Relaxed crystal structures

Zr2GeAs (Cmcm), relaxed in r2SCAN:
{"group": "Cmcm", "cell": {"a": 3.812, "b": 21.364, "c": 3.852}, "sites": [["Zr", "4c", 0, 0.0665, 0.25], ["Zr", "4c", 0, 0.3271, 0.25], ["Ge", "4c", 0, 0.4559, 0.25], ["As", "4c", 0, 0.1937, 0.25]]}

Zr3Ge2As (I-4m2), relaxed in r2SCAN:
{"group": "I-4m2", "cell": {"a": 3.84, "c": 31.468}, "sites": [["Zr", "4f", 0, 0.5, 0.035], ["Zr", "4e", 0, 0, 0.1254], ["Zr", "4e", 0, 0, 0.3019], ["Ge", "4f", 0, 0.5, 0.9477], ["Ge", "4e", 0, 0, 0.389], ["As", "4e", 0, 0, 0.2116]]}

Zr2Ge2As (Amm2), relaxed in r2SCAN:
{"group": "Amm2", "cell": {"a": 3.753, "b": 3.786, "c": 27.037}, "sites": [["Zr", "2a", 0, 0, 0.0553], ["Zr", "2b", 0.5, 0, 0.941], ["Zr", "2b", 0.5, 0, 0.6424], ["Zr", "2a", 0, 0, 0.2763], ["Ge", "2b", 0.5, 0, 0.5384], ["Ge", "2a", 0, 0, 0.47], ["Ge", "2a", 0, 0, 0.8598], ["Ge", "2b", 0.5, 0, 0.3586], ["As", "2a", 0, 0, 0.1591], ["As", "2b", 0.5, 0, 0.7446]]}

Zr2Ge3 (Pmmn), relaxed in r2SCAN:
{"group": "Pmmn", "origin": 2, "cell": {"a": 3.831, "b": 3.793, "c": 12.738}, "sites": [["Zr", "2a", 0.25, 0.25, 0.088], ["Zr", "2b", 0.25, 0.75, 0.3279], ["Ge", "2a", 0.25, 0.25, 0.8715], ["Ge", "2b", 0.25, 0.75, 0.7312], ["Ge", "2a", 0.25, 0.25, 0.499]]}

Zr4Ge2Bi (Cmce), relaxed in r2SCAN:
{"group": "Cmce", "cell": {"a": 21.977, "b": 7.374, "c": 7.32}, "sites": [["Zr", "8f", 0, 0.1677, 0.6698], ["Zr", "8d", 0.0804, 0, 0], ["Zr", "16g", 0.1649, 0.1615, 0.6652], ["Ge", "16g", 0.0842, 0.3676, 0.8687], ["Bi", "8d", 0.2209, 0, 0]]}

Zr5Ge3Te (C2/c), relaxed in r2SCAN:
{"group": "C2/c", "cell": {"a": 28.71, "b": 7.252, "c": 7.147, "beta": 100.16}, "sites": [["Zr", "8f", 0.2966, 0.4256, 0.0259], ["Zr", "8f", 0.3092, 0.0766, 0.6959], ["Zr", "8f", 0.3699, 0.2502, 0.4089], ["Zr", "8f", 0.4348, 0.4191, 0.1187], ["Zr", "8f", 0.4348, 0.0908, 0.786], ["Ge", "8f", 0.2694, 0.2188, 0.3261], ["Ge", "8f", 0.3679, 0.6134, 0.275], ["Ge", "8f", 0.3712, 0.1275, 0.0379], ["Te", "8f", 0.4769, 0.2479, 0.4802]]}

Zr5Ge3Te (P21/c), relaxed in r2SCAN:
{"group": "P2_1/c", "cell": {"a": 14.18, "b": 7.224, "c": 7.172, "beta": 94.45}, "sites": [["Zr", "4e", 0.0932, 0.176, 0.0236], ["Zr", "4e", 0.1187, 0.826, 0.3657], ["Zr", "4e", 0.2399, 0.0001, 0.7141], ["Zr", "4e", 0.3688, 0.1733, 0.0721], ["Zr", "4e", 0.3709, 0.8399, 0.3991], ["Ge", "4e", 0.0387, 0.9696, 0.6945], ["Ge", "4e", 0.2356, 0.3633, 0.8454], ["Ge", "4e", 0.2429, 0.8775, 0.0861], ["Te", "4e", 0.4539, 0.9972, 0.7528]]}

Zr5Ge3Te (Cmcm), relaxed in r2SCAN:
{"group": "Cmcm", "cell": {"a": 14.619, "b": 8.449, "c": 5.766}, "sites": [["Zr", "8e", 0.3272, 0, 0], ["Zr", "4c", 0, 0.265, 0.25], ["Zr", "8g", 0.1389, 0.8729, 0.25], ["Ge", "4a", 0, 0, 0], ["Ge", "8g", 0.3031, 0.6981, 0.25], ["Te", "4c", 0, 0.6106, 0.25]]}

Zr5Ge3Te (Aea2), relaxed in r2SCAN:
{"group": "Aea2", "cell": {"a": 7.237, "b": 7.313, "c": 13.966}, "sites": [["Zr", "4a", 0, 0, 0], ["Zr", "8b", 0.1602, 0.1587, 0.3642], ["Zr", "8b", 0.1706, 0.1692, 0.6281], ["Ge", "4a", 0, 0, 0.1998], ["Ge", "8b", 0.1304, 0.3689, 0.9969], ["Te", "4a", 0, 0, 0.7911]]}

Zr5Ge3Te (Pc), no spin, relaxed in r2SCAN:
{"group": "Pc", "cell": {"a": 7.663, "b": 7.248, "c": 7.285, "beta": 114.63}, "sites": [["Zr", "2a", 0, 0.75, 0], ["Zr", "2a", 0.7161, 0.9114, 0.5332], ["Zr", "2a", 0.7387, 0.5851, 0.2244], ["Zr", "2a", 0.2445, 0.9274, 0.7764], ["Zr", "2a", 0.2723, 0.5804, 0.4518], ["Ge", "2a", 0.4031, 0.7608, 0.1848], ["Ge", "2a", 0.9897, 0.879, 0.3662], ["Ge", "2a", 0.9987, 0.6195, 0.631], ["Te", "2a", 0.5797, 0.7397, 0.8133]]}
